Relaxed structures from a DFT study of these cases:
- (1-ethyl-1,4-cyclohexadiene)(ethylbenzene)ruthenium adsorbed on a full inhibitor layer of trimethoxy(propyl)silane (bound by Si(nPr)(OMe)3 + H* → SiC5H13O2* + CH4O; 2.8 per nm²) on amorphous SiO2 with 4.1 OH per nm²
- the reaction [C5H13O2Si]* + Ru(PhEt)(Et-chd) → [C5H13O2Si]Ru(PhEt)* + Et-chd (Ru(PhEt)(Et-chd) = (1-ethyl-1,4-cyclohexadiene)(ethylbenzene)ruthenium) at a full inhibitor layer of trimethoxy(propyl)silane (bound by Si(nPr)(OMe)3 + H* → SiC5H13O2* + CH4O; 2.8 per nm²) on amorphous SiO2 with 4.1 OH per nm²
- the reaction Ru(PhEt)(Et-chd) → Ru(PhEt)* + Et-chd (Ru(PhEt)(Et-chd) = (1-ethyl-1,4-cyclohexadiene)(ethylbenzene)ruthenium) at a full inhibitor layer of trimethoxy(propyl)silane (bound by Si(nPr)(OMe)3 + H* → SiC5H13O2* + CH4O; 2.8 per nm²) on amorphous SiO2 with 4.1 OH per nm²
- the reaction O-H* + Ru(PhEt)(Et-chd) → O-Ru(PhEt)(Et-chd·H)* (Ru(PhEt)(Et-chd) = (1-ethyl-1,4-cyclohexadiene)(ethylbenzene)ruthenium) at a full inhibitor layer of trimethoxy(propyl)silane (bound by Si(nPr)(OMe)3 + H* → SiC5H13O2* + CH4O; 2.8 per nm²) on amorphous SiO2 with 4.1 OH per nm²
- (1-ethyl-1,4-cyclohexadiene)(ethylbenzene)ruthenium adsorbed on a full inhibitor layer of trimethoxy(propyl)silane (bound by Si(nPr)(OMe)3 + H* → SiC5H13O2* + CH4O; 2.8 per nm²), less one molecule per cell, on amorphous SiO2 with 4.1 OH per nm²
- the reaction O-H* + Ru(PhEt)(Et-chd) → O-Ru(PhEt)(Et-chd·H)* (Ru(PhEt)(Et-chd) = (1-ethyl-1,4-cyclohexadiene)(ethylbenzene)ruthenium) at a full inhibitor layer of trimethoxy(propyl)silane (bound by Si(nPr)(OMe)3 + H* → SiC5H13O2* + CH4O; 2.8 per nm²), less one molecule per cell, on amorphous SiO2 with 4.1 OH per nm²
- the reaction [C5H13O2Si]* + Ru(PhEt)(Et-chd) → [C5H13O2Si]Ru(PhEt)* + Et-chd (Ru(PhEt)(Et-chd) = (1-ethyl-1,4-cyclohexadiene)(ethylbenzene)ruthenium) at a full inhibitor layer of trimethoxy(propyl)silane (bound by Si(nPr)(OMe)3 + H* → SiC5H13O2* + CH4O; 2.8 per nm²), less one molecule per cell, on amorphous SiO2 with 4.1 OH per nm²
- the reaction Ru(PhEt)(Et-chd) → Ru(PhEt)* + Et-chd (Ru(PhEt)(Et-chd) = (1-ethyl-1,4-cyclohexadiene)(ethylbenzene)ruthenium) at a full inhibitor layer of trimethoxy(propyl)silane (bound by Si(nPr)(OMe)3 + H* → SiC5H13O2* + CH4O; 2.8 per nm²), less one molecule per cell, on amorphous SiO2 with 4.1 OH per nm²

They can include metastable forms and reference structures, such as a clean host or a free molecule. Learned potentials proposed many of the starting structures, and made any amorphous part.

A slab (C20H60O68Si33), relaxed in r2SCAN+rVV10 with the first 34 atoms held:
181
Lattice="12.0481 0 0 -0.1842 12.0409 0 0 0 30" pbc="T T F"
H 6.495 8.504 6
H 1.397 2.37 6.221
H 5.891 4.253 6.189
H 11.44 11.547 6.235
O 0.269 11.591 6.618
O 0.771 2.226 6.933
O 8.161 3.645 7.092
H 10.633 4.226 7.212
Si 6.606 3.958 7.436
Si 6.571 8.685 7.449
Si 0.771 0.764 7.654
O 7.192 10.182 7.744
H 2.94 4.14 7.884
Si 9.444 3.98 8.027
O 5.941 2.668 8.148
O 7.549 7.546 8.092
O 5.076 8.57 8.086
O 2.237 0.405 8.21
O 6.488 5.182 8.481
O 9.145 0.083 8.704
O 11.695 0.874 8.784
O 9.067 5.368 8.81
O 3.884 10.753 8.875
O 9.703 2.679 8.951
Si 7.654 6.183 8.968
Si 7.948 10.878 9.001
Si 3.326 0.06 9.346
Si 10.2 1.178 9.301
Si 4.285 9.267 9.312
O 8.806 9.659 9.647
O 2.968 8.441 9.835
O 6.863 11.426 10.101
O 5.329 9.28 10.562
O 2.308 11.819 10.685
Si 3.019 4.306 9.328
O 3.051 5.9 9.471
O 4.477 1.157 9.663
Si 5.365 2.511 9.663
O 4.373 3.731 9.997
O 1.784 3.63 10.133
O 7.318 6.468 10.517
Si 2.859 7.026 10.583
O 6.554 2.632 10.774
O 10.333 1.08 10.903
Si 9.201 9.485 11.214
O 1.408 6.78 11.27
O 10.669 10.069 11.465
O 11.747 3.241 11.572
O 4.128 7.05 11.607
Si 1.316 3.33 11.656
O 9.035 7.969 11.723
Si 7.104 11.472 11.721
O 9.063 3.156 11.835
Si 10.478 2.317 11.936
Si 4.988 8.408 11.928
Si 7.596 2.428 11.998
Si 7.692 7.085 11.96
Si 1.993 0.319 12.115
O 7.938 0.859 12.051
O 8.17 10.345 12.102
O 2.016 1.952 12.179
O 0.286 11.909 12.324
O 6.426 7.963 12.515
O 1.722 4.583 12.631
Si 1.17 6.12 12.741
Si 11.409 10.671 12.768
O 5.895 11.284 12.787
O 4.017 9.281 12.882
O 8.019 5.94 13.023
O 0.293 9.434 13.236
O 2.713 11.631 13.238
O 10.72 1.814 13.439
O 11.716 6.091 13.351
O 7.058 2.811 13.472
H 9.337 3.865 13.642
O 1.92 7.207 13.707
H 4.177 3.623 13.89
Si 3.336 10.307 13.936
O 10.355 11.274 13.86
Si 1.117 8.525 14.289
Si 5.898 11.353 14.435
Si 10.234 0.706 14.522
O 9.256 4.202 14.542
Si 8.558 5.671 14.539
H 0.858 2.125 14.593
H 5.338 4.769 14.604
O 8.695 1.081 14.842
C 4.411 4.218 14.777
O 6.162 0.838 14.902
Si 7.329 1.963 14.861
H 3.598 4.93 14.941
Si 11.31 6.51 14.9
O 9.723 6.757 14.907
O 2.268 9.5 14.851
O 4.465 10.811 14.955
H 2.542 1.775 15.091
H 4.177 7.385 15.072
O 7.003 10.41 15.137
C 1.641 2.35 15.321
H 1.876 3.41 15.251
O 0.018 7.915 15.295
H 9.742 9.433 15.5
O 7.38 5.728 15.615
H 6.932 6.593 15.747
O 6.004 7.988 15.804
O 11.031 0.82 15.9
O 4.51 3.348 15.898
O 11.84 5.402 15.935
C 4.651 7.594 16.033
O 7.141 2.887 16.159
Si 6.796 9.319 16.357
H 4.088 8.382 16.536
O 1.196 2.079 16.647
H 4.649 6.687 16.643
C 9.5 9.381 16.561
O 0.777 11.43 16.722
O 8.247 8.74 16.759
H 10.129 3.329 16.851
Si 0.206 0.829 16.974
Si 5.732 3.241 16.958
H 2.513 5.707 17.025
H 9.499 10.393 16.977
H 10.253 8.782 17.069
H 2.353 10.195 17.132
H 2.713 11.92 17.329
H 9.397 4.835 17.428
H 2.14 4.07 17.501
Si 0.167 5.456 17.547
C 1.952 11.146 17.476
H 5.267 0.935 17.561
H 4.875 10.28 17.551
C 9.997 3.971 17.724
O 5.795 4.668 17.741
H 9.164 0.464 17.795
C 1.971 5.116 17.775
H 1.59 7.881 17.779
H 0.16 8.916 17.781
C 5.895 9.991 17.829
C 5.388 1.858 18.14
O 11.81 6.928 18.145
H 6.379 10.914 18.17
O 11.256 4.361 18.267
H 7.464 5.735 18.305
C 0.62 8.05 18.259
H 3.272 2.156 18.429
H 9.455 3.422 18.495
H 1.726 11.071 18.545
H 5.491 7.999 18.595
C 11.736 0.996 18.739
C 6.721 5.061 18.737
H 6.289 1.704 18.751
H 10.789 11.004 18.85
C 9.283 0.303 18.871
H 11.383 2.014 18.924
C 4.175 2.085 19.046
C 5.867 8.958 18.969
H 7.237 4.205 19.183
H 3.615 5.131 19.155
C 2.55 5.384 19.172
H 8.412 11.549 19.174
C 10.537 11.996 19.241
H 0.621 0.916 19.312
H 0.789 8.272 19.316
H 6.891 8.764 19.3
H 8.969 1.222 19.373
H 2.497 6.452 19.406
H 4.272 3.052 19.549
H 6.18 5.587 19.527
H 3.9 0.012 19.622
H 3.973 9.55 19.841
H 1.835 3.527 20.035
C 4.006 0.992 20.092
C 5.011 9.396 20.15
C 1.844 4.595 20.268
H 10.607 11.913 20.33
H 0.802 4.908 20.375
H 5.371 10.338 20.57
H 4.879 0.944 20.749
H 3.127 1.164 20.719
H 5.015 8.647 20.945
H 2.336 4.727 21.233

A slab (C28H70O68RuSi33), relaxed in r2SCAN+rVV10 with the first 34 atoms held:
200
Lattice="12.0481 0 0 -0.1842 12.0409 0 0 0 32.5" pbc="T T F"
H 6.495 8.504 6
H 1.397 2.37 6.221
H 5.891 4.253 6.189
H 11.44 11.547 6.236
O 0.269 11.591 6.618
O 0.771 2.226 6.933
O 8.161 3.645 7.092
H 10.633 4.226 7.212
Si 6.606 3.958 7.436
Si 6.571 8.685 7.449
Si 0.771 0.764 7.654
O 7.192 10.182 7.744
H 2.94 4.14 7.884
Si 9.444 3.98 8.027
O 5.941 2.668 8.148
O 7.549 7.546 8.092
O 5.076 8.57 8.086
O 2.237 0.405 8.21
O 6.488 5.182 8.481
O 9.145 0.083 8.704
O 11.695 0.874 8.784
O 9.067 5.368 8.81
O 3.884 10.753 8.875
O 9.703 2.679 8.951
Si 7.654 6.183 8.968
Si 7.948 10.878 9.001
Si 3.326 0.06 9.347
Si 10.2 1.178 9.301
Si 4.285 9.267 9.312
O 8.806 9.659 9.647
O 2.968 8.441 9.835
O 6.863 11.426 10.101
O 5.329 9.28 10.562
O 2.308 11.819 10.685
Si 3.015 4.304 9.331
O 3.012 5.896 9.493
O 4.473 1.162 9.664
Si 5.364 2.515 9.661
O 4.38 3.742 9.993
O 1.795 3.596 10.134
O 7.306 6.476 10.511
Si 2.843 7.032 10.6
O 6.56 2.634 10.764
O 10.353 1.086 10.902
Si 9.211 9.488 11.211
O 1.405 6.785 11.323
O 10.684 10.052 11.473
O 11.759 3.263 11.584
O 4.126 7.054 11.61
Si 1.332 3.323 11.663
O 9.039 7.972 11.71
Si 7.112 11.474 11.72
O 9.075 3.16 11.822
Si 10.494 2.326 11.931
Si 7.693 7.095 11.947
Si 4.989 8.41 11.93
O 7.952 0.862 12.036
Si 7.607 2.43 11.981
Si 2.001 0.306 12.123
O 8.181 10.35 12.1
O 2.002 1.937 12.2
O 0.31 11.86 12.347
O 6.429 7.966 12.515
O 1.778 4.571 12.628
Si 1.216 6.101 12.797
Si 11.413 10.64 12.79
O 5.91 11.292 12.794
O 4.026 9.282 12.893
O 8.046 5.947 12.993
O 2.74 11.636 13.241
O 0.246 9.382 13.303
O 10.74 1.814 13.43
O 7.068 2.813 13.454
O 11.807 6 13.5
H 9.33 3.894 13.575
O 1.967 7.212 13.737
Si 3.348 10.311 13.947
O 10.354 11.276 13.855
H 4.103 3.608 14.015
Si 1.137 8.505 14.334
Si 5.906 11.361 14.443
Si 10.248 0.711 14.51
O 9.309 4.229 14.48
Si 8.604 5.694 14.502
H 5.355 4.706 14.645
H 0.65 2.679 14.712
O 8.707 1.087 14.827
Si 7.341 1.969 14.842
O 6.172 0.848 14.908
C 4.415 4.2 14.878
O 9.761 6.78 14.889
O 2.271 9.518 14.864
Si 11.338 6.477 15.017
O 4.477 10.814 14.965
H 2.286 2.061 15.108
H 3.65 4.957 15.077
H 4.25 7.437 15.084
O 7.006 10.42 15.149
H 9.589 9.393 15.231
C 1.47 2.712 15.434
O 0.099 7.864 15.39
H 1.839 3.733 15.487
O 7.418 5.739 15.566
H 6.975 6.601 15.734
O 11.046 0.828 15.886
O 6.069 7.988 15.881
O 4.537 3.338 16.007
O 7.182 2.918 16.121
C 4.701 7.615 16.062
O 11.724 5.414 16.156
C 9.506 9.487 16.312
Si 6.835 9.349 16.393
H 10.228 3.182 16.632
H 4.14 8.403 16.569
H 9.515 10.549 16.576
O 1.011 2.342 16.733
H 4.666 6.696 16.651
O 0.942 11.673 16.663
O 8.323 8.853 16.783
H 10.353 8.993 16.774
Si 0.201 0.95 16.978
Si 5.827 3.297 16.996
H 3.105 0.117 17.101
H 9.036 4.414 17.088
H 2.492 10.437 17.149
C 2.144 11.441 17.388
C 9.746 3.684 17.468
H 1.977 4.54 17.554
H 4.918 10.282 17.64
H 5.569 0.994 17.72
O 5.911 4.758 17.7
H 9.107 0.369 17.811
Si 11.833 5.491 17.825
H 2.04 6.276 17.762
H 0.23 8.614 17.779
C 5.953 10.012 17.881
H 7.584 5.935 18.024
H 9.224 2.963 18.096
C 5.602 1.956 18.245
C 1.602 5.358 18.181
O 11.071 6.968 18.16
H 6.435 10.941 18.204
O 10.745 4.321 18.287
H 3.477 2.13 18.465
H 1.982 11.511 18.469
C 6.916 5.262 18.569
C 11.807 8.107 18.626
H 10.853 10.933 18.604
C 11.683 0.96 18.738
H 5.529 8.043 18.682
C 9.279 0.106 18.859
H 6.504 1.919 18.873
H 11.24 1.929 18.988
H 7.516 4.467 19.022
C 5.99 8.977 19.02
C 4.359 2.13 19.115
H 11.099 8.777 19.109
H 8.471 11.284 19.1
C 10.564 11.847 19.134
H 7.032 8.725 19.245
H 0.556 0.916 19.332
H 6.437 5.821 19.371
H 0.513 7.803 19.356
H 8.939 0.947 19.469
H 1.896 2.991 19.525
H 4.377 3.117 19.59
C 2.063 5.144 19.625
H 4.217 0.059 19.729
H 3.158 5.197 19.657
Ru 10.361 5.737 19.9
H 4.233 9.666 20.089
C 4.221 1.053 20.18
H 0.497 3.798 20.232
C 1.587 3.808 20.176
H 10.681 11.627 20.199
H 1.683 5.949 20.263
C 5.287 9.451 20.284
H 5.743 10.367 20.669
H 3.301 1.17 20.758
H 5.061 1.088 20.88
H 6.889 3.796 21.126
H 9.719 8.302 21.055
H 5.332 8.696 21.072
H 1.987 3.621 21.176
H 5.535 5.941 21.28
C 9.673 7.238 21.269
H 9.508 3.482 21.493
C 9.552 4.569 21.506
C 8.368 6.649 21.527
H 7.489 7.282 21.591
C 8.295 5.297 21.663
C 10.867 6.596 21.732
C 10.805 5.179 21.85
C 7.044 4.517 21.941
H 11.786 7.145 21.906
H 11.667 4.591 22.14
C 5.776 5.331 22.153
H 4.925 4.674 22.339
H 7.228 3.897 22.828
H 5.878 6.003 23.007

A slab (C31H70O66RuSi32), relaxed in r2SCAN+rVV10 with the first 34 atoms held:
200
Lattice="12.0481 0 0 -0.1842 12.0409 0 0 0 32.5" pbc="T T F"
H 6.495 8.504 6
H 1.397 2.37 6.221
H 5.891 4.253 6.189
H 11.44 11.547 6.236
O 0.269 11.591 6.618
O 0.771 2.226 6.933
O 8.161 3.645 7.092
H 10.633 4.226 7.212
Si 6.606 3.958 7.436
Si 6.571 8.685 7.449
Si 0.771 0.764 7.654
O 7.192 10.182 7.744
H 2.94 4.14 7.884
Si 9.444 3.98 8.027
O 5.941 2.668 8.148
O 7.549 7.546 8.092
O 5.076 8.57 8.086
O 2.237 0.405 8.21
O 6.488 5.182 8.481
O 9.145 0.083 8.704
O 11.695 0.874 8.784
O 9.067 5.368 8.81
O 3.884 10.753 8.875
O 9.703 2.679 8.951
Si 7.654 6.183 8.968
Si 7.948 10.878 9.001
Si 3.326 0.06 9.347
Si 10.2 1.178 9.301
Si 4.285 9.267 9.312
O 8.806 9.659 9.647
O 2.968 8.441 9.835
O 6.863 11.426 10.101
O 5.329 9.28 10.562
O 2.308 11.819 10.685
Si 3.029 4.302 9.33
O 3.066 5.896 9.473
O 4.48 1.155 9.662
Si 5.373 2.505 9.669
O 4.384 3.727 10
O 1.794 3.631 10.14
O 7.294 6.459 10.518
Si 2.857 7.026 10.577
O 6.556 2.611 10.794
O 10.334 1.07 10.901
O 1.397 6.794 11.245
Si 9.186 9.453 11.215
O 11.722 3.252 11.537
O 10.662 10.004 11.47
O 4.111 7.058 11.619
Si 1.287 3.34 11.652
O 9.003 7.938 11.729
Si 7.111 11.459 11.722
Si 10.492 2.294 11.945
O 9.07 3.132 11.861
Si 4.961 8.423 11.927
O 7.975 0.831 12.041
Si 7.604 2.392 12.014
Si 7.644 7.08 11.966
Si 1.951 0.323 12.096
O 8.158 10.316 12.103
O 1.96 1.954 12.192
O 0.252 11.88 12.251
O 6.395 7.978 12.522
O 1.66 4.601 12.629
Si 1.133 6.148 12.713
Si 11.414 10.635 12.749
O 5.909 11.305 12.8
O 3.986 9.312 12.86
O 7.906 5.938 13.057
O 0.324 9.425 13.224
O 2.638 11.635 13.24
O 11.66 6.176 13.274
O 10.798 1.788 13.435
O 7.091 2.736 13.506
H 9.323 3.865 13.526
O 1.896 7.205 13.701
H 3.773 3.45 13.857
Si 3.3 10.328 13.921
O 10.393 11.236 13.863
Si 1.111 8.52 14.305
O 9.333 4.211 14.43
Si 10.348 0.677 14.535
Si 8.565 5.633 14.509
Si 5.905 11.318 14.451
H 5.07 4.391 14.601
H 4.923 7.094 14.559
C 4.192 3.776 14.813
Si 11.253 6.538 14.835
O 8.806 1.029 14.859
Si 7.426 1.903 14.896
O 9.66 6.789 14.865
O 2.268 9.494 14.868
O 4.425 10.876 14.91
O 6.285 0.761 15.014
H 1.538 3.16 15.118
H 2.838 5.425 15.083
O 6.908 10.247 15.121
H 4.528 2.882 15.344
O -0.01 7.904 15.295
H 9.402 9.18 15.488
H 2.721 0.871 15.587
C 3.152 4.53 15.628
C 4.907 7.443 15.593
O 7.477 5.516 15.695
H 4.224 8.287 15.687
O 11.687 5.366 15.815
O 11.24 0.777 15.865
C 1.953 3.662 16.002
H 7.048 6.365 15.973
O 6.234 7.792 15.998
H 7.326 3.808 16.104
O 7.307 2.836 16.188
H 4.547 6.641 16.232
Si 6.701 9.307 16.468
C 9.387 9.429 16.548
H 2.49 11.395 16.507
C 2.668 0.44 16.59
H 3.599 4.896 16.559
H 2.277 2.865 16.671
H 9.582 10.495 16.661
O 0.083 10.646 16.81
Si 0.581 4.528 16.856
Si 0.04 0.203 17.147
H 10.173 8.872 17.054
H 3.546 0.759 17.154
O 8.144 9.094 17.156
H 4.51 10.144 17.159
O 1.508 0.891 17.277
H 9.725 2.801 17.255
H 1.103 8.944 17.328
H 9.869 4.562 17.357
H 8.86 0.278 17.454
H 4.948 3.47 17.587
O 11.641 3.474 17.603
C 5.486 10.062 17.646
C 10.236 3.618 17.766
C 0.709 9.841 17.803
H 5.811 11.101 17.784
O 1.239 5.589 17.917
H 6.529 1.685 18.163
H 8.663 6.607 18.242
H 11.745 6.956 18.242
H 1.533 10.369 18.298
C 4.719 2.82 18.423
H 4.995 7.305 18.412
H 3.531 8.29 18.377
C 8.789 0.238 18.545
H 7.672 4.305 18.515
H 6.432 5.543 18.554
H -0.015 9.539 18.568
C 11.319 0.428 18.82
C 5.633 1.796 18.756
H 9.994 3.585 18.832
C 0.423 6.35 18.797
H 7.731 11.676 18.799
H 8.609 1.256 18.894
C 4.461 8.108 18.924
H 9.956 10.647 18.911
H 11.196 1.497 19.012
H 2.921 3.88 18.989
C 5.297 9.381 19.01
C 7.292 5.145 19.106
C 3.589 3.062 19.228
C 8.357 6.238 19.224
C 9.859 11.702 19.183
H 1.069 7.017 19.37
H 0.084 0.117 19.49
H 11.93 5.702 19.492
H 6.266 9.162 19.472
H 9.24 5.863 19.748
H 4.79 10.086 19.675
H 7.976 7.094 19.787
C 5.369 0.93 19.858
H 0.823 3.522 19.908
H 4.195 7.741 19.916
H 6.051 0.127 20.104
C 3.325 2.214 20.348
H 9.732 11.718 20.27
C 6.841 4.645 20.45
H 8.212 2.954 20.548
C 4.195 1.125 20.61
Ru 5.405 3.044 20.563
H 5.555 6.327 20.812
C 1.25 3.606 20.91
H 1.824 4.535 20.954
C 7.439 3.512 21.07
H 1.506 1.494 21.167
C 2.118 2.402 21.236
C 6.115 5.59 21.39
H 3.99 0.487 21.464
H 0.427 3.684 21.622
C 5.176 4.6 22.045
H 6.768 6.141 22.09
H 2.459 2.455 22.276
H 4.162 4.893 22.298
C 7.278 3.361 22.569
C 5.768 3.463 22.647
H 7.61 2.373 22.889
H 7.821 4.109 23.173
H 5.219 2.87 23.371

A slab (C31H70O66RuSi32), relaxed in r2SCAN+rVV10 with the first 34 atoms held:
200
Lattice="12.0481 0 0 -0.1842 12.0409 0 0 0 32.5" pbc="T T F"
H 6.495 8.504 6
H 1.397 2.37 6.221
H 5.891 4.253 6.189
H 11.44 11.547 6.236
O 0.269 11.591 6.618
O 0.771 2.226 6.933
O 8.161 3.645 7.092
H 10.633 4.226 7.212
Si 6.606 3.958 7.436
Si 6.571 8.685 7.449
Si 0.771 0.764 7.654
O 7.192 10.182 7.744
H 2.94 4.14 7.884
Si 9.444 3.98 8.027
O 5.941 2.668 8.148
O 7.549 7.546 8.092
O 5.076 8.57 8.086
O 2.237 0.405 8.21
O 6.488 5.182 8.481
O 9.145 0.083 8.704
O 11.695 0.874 8.784
O 9.067 5.368 8.81
O 3.884 10.753 8.875
O 9.703 2.679 8.951
Si 7.654 6.183 8.968
Si 7.948 10.878 9.001
Si 3.326 0.06 9.347
Si 10.2 1.178 9.301
Si 4.285 9.267 9.312
O 8.806 9.659 9.647
O 2.968 8.441 9.835
O 6.863 11.426 10.101
O 5.329 9.28 10.562
O 2.308 11.819 10.685
Si 3.022 4.297 9.329
O 3.036 5.891 9.469
O 4.477 1.158 9.664
Si 5.37 2.509 9.666
O 4.383 3.734 9.996
O 1.796 3.601 10.135
O 7.316 6.462 10.52
Si 2.851 7.023 10.576
O 6.558 2.619 10.783
O 10.343 1.084 10.905
Si 9.197 9.478 11.215
O 1.396 6.789 11.259
O 10.66 10.067 11.477
O 11.74 3.25 11.565
O 4.126 7.04 11.594
Si 1.31 3.326 11.657
O 9.033 7.96 11.722
Si 7.105 11.466 11.722
O 9.063 3.144 11.869
Si 4.982 8.397 11.919
O 7.963 0.843 12.043
Si 10.488 2.31 11.951
Si 7.595 2.405 12.011
Si 7.682 7.089 11.96
Si 1.994 0.312 12.115
O 8.155 10.325 12.102
O 1.988 1.944 12.206
O 0.304 11.866 12.346
O 6.418 7.964 12.514
O 1.714 4.594 12.613
Si 1.164 6.133 12.732
Si 11.398 10.651 12.789
O 5.9 11.308 12.797
O 4.019 9.261 12.882
O 7.98 5.958 13.049
O 2.751 11.619 13.202
O 11.712 6.105 13.35
O 0.231 9.391 13.284
O 10.767 1.81 13.45
O 7.044 2.758 13.489
H 9.301 3.866 13.599
O 1.918 7.227 13.686
Si 3.344 10.297 13.925
O 10.362 11.275 13.879
Si 1.107 8.513 14.318
Si 5.919 11.317 14.448
Si 10.283 0.712 14.546
O 9.274 4.214 14.501
Si 8.568 5.673 14.535
H 4.53 4.605 14.707
O 2.252 9.522 14.843
O 8.739 1.069 14.854
Si 7.353 1.934 14.889
Si 11.298 6.49 14.904
O 9.709 6.777 14.908
O 4.468 10.804 14.946
O 6.223 0.777 14.997
H 2.061 1.986 15.141
H 2.053 4.324 15.051
H 4.378 7.484 15.053
O 6.997 10.296 15.079
H 1.915 0.218 15.21
O 0.054 7.85 15.35
H 9.78 9.41 15.492
H 4.162 3.177 15.671
C 4.109 4.268 15.659
O 7.417 5.62 15.663
H 2.641 5.838 15.678
C 2.221 1.104 15.768
C 2.677 4.756 15.838
O 11.115 0.833 15.912
O 11.716 5.315 15.902
H 6.957 6.459 15.907
H 3.285 1.012 15.997
H 7.215 3.833 16.095
C 4.689 7.728 16.072
O 6.103 7.924 16.105
O 7.194 2.864 16.182
H 4.153 8.616 16.408
Si 6.852 9.357 16.435
H 4.763 4.625 16.459
C 9.528 9.545 16.543
H 4.438 6.896 16.728
H 9.438 10.615 16.75
O 0.185 10.823 16.796
H 9.874 3.137 16.854
O 8.327 8.854 16.866
O 1.484 1.212 16.978
Si 0.09 0.372 17.104
C 2.068 4.423 17.207
H 10.331 9.14 17.152
H 2.086 3.343 17.374
Si 0.319 4.998 17.381
H 0.931 9.019 17.429
H 4.927 10.503 17.425
H 2.093 10.366 17.501
H 9.533 4.713 17.591
C 1.048 10.079 17.657
C 10.013 3.742 17.75
C 5.952 10.297 17.754
H 6.421 11.287 17.836
H 8.982 0.364 17.889
H 4.487 2.447 17.913
H 2.672 4.875 17.999
H 10.389 7.054 18.002
O 11.401 3.871 18.056
H 7.198 5.633 18.171
O 0.306 6.371 18.273
H 4.723 5.723 18.376
H 6.797 1.847 18.613
H 9.521 3.255 18.593
H 0.795 10.236 18.711
C 11.588 0.632 18.849
C 11.141 6.908 18.788
C 9.08 0.265 18.975
H 11.366 1.692 19
C 4.728 2.351 18.965
H 5.457 8.63 19.045
H 10.392 10.758 19.035
C 6.841 6.017 19.128
C 5.931 9.615 19.127
H 7.164 7.069 19.199
H 11.362 7.878 19.236
C 5.348 5.781 19.262
H 8.098 11.652 19.333
H 0.457 0.453 19.424
H 8.912 1.258 19.398
C 6.034 2.023 19.36
H 3.101 7.965 19.429
C 10.268 11.79 19.379
H 6.958 9.422 19.454
H 2.773 2.988 19.642
H 10.72 6.252 19.555
C 3.761 2.669 19.949
H 4.165 10.621 19.884
H 2.712 5.562 19.971
H 8.252 4.587 20.169
C 5.205 10.446 20.175
C 7.314 5.127 20.256
H 5.675 11.424 20.294
Ru 5.529 3.954 20.383
C 2.853 7.653 20.448
C 4.739 5.973 20.53
H 10.318 11.75 20.472
H 1.778 7.786 20.585
C 3.258 6.194 20.676
C 6.338 1.96 20.753
H 7.352 1.741 21.068
H 3.372 8.322 21.138
H 5.203 9.948 21.147
C 4.052 2.536 21.337
C 6.716 5.327 21.528
H 6.077 7.45 21.51
C 5.68 6.425 21.633
H 2.946 5.882 21.679
C 5.343 2.154 21.753
H 3.278 2.743 22.064
H 7.193 4.942 22.425
H 5.169 6.384 22.599
C 5.716 2.003 23.203
H 6.786 2.207 23.297
H 5.586 0.95 23.484
H 4.998 3.936 23.85
H 3.885 2.614 24.215
C 4.939 2.892 24.165
H 5.346 2.81 25.173
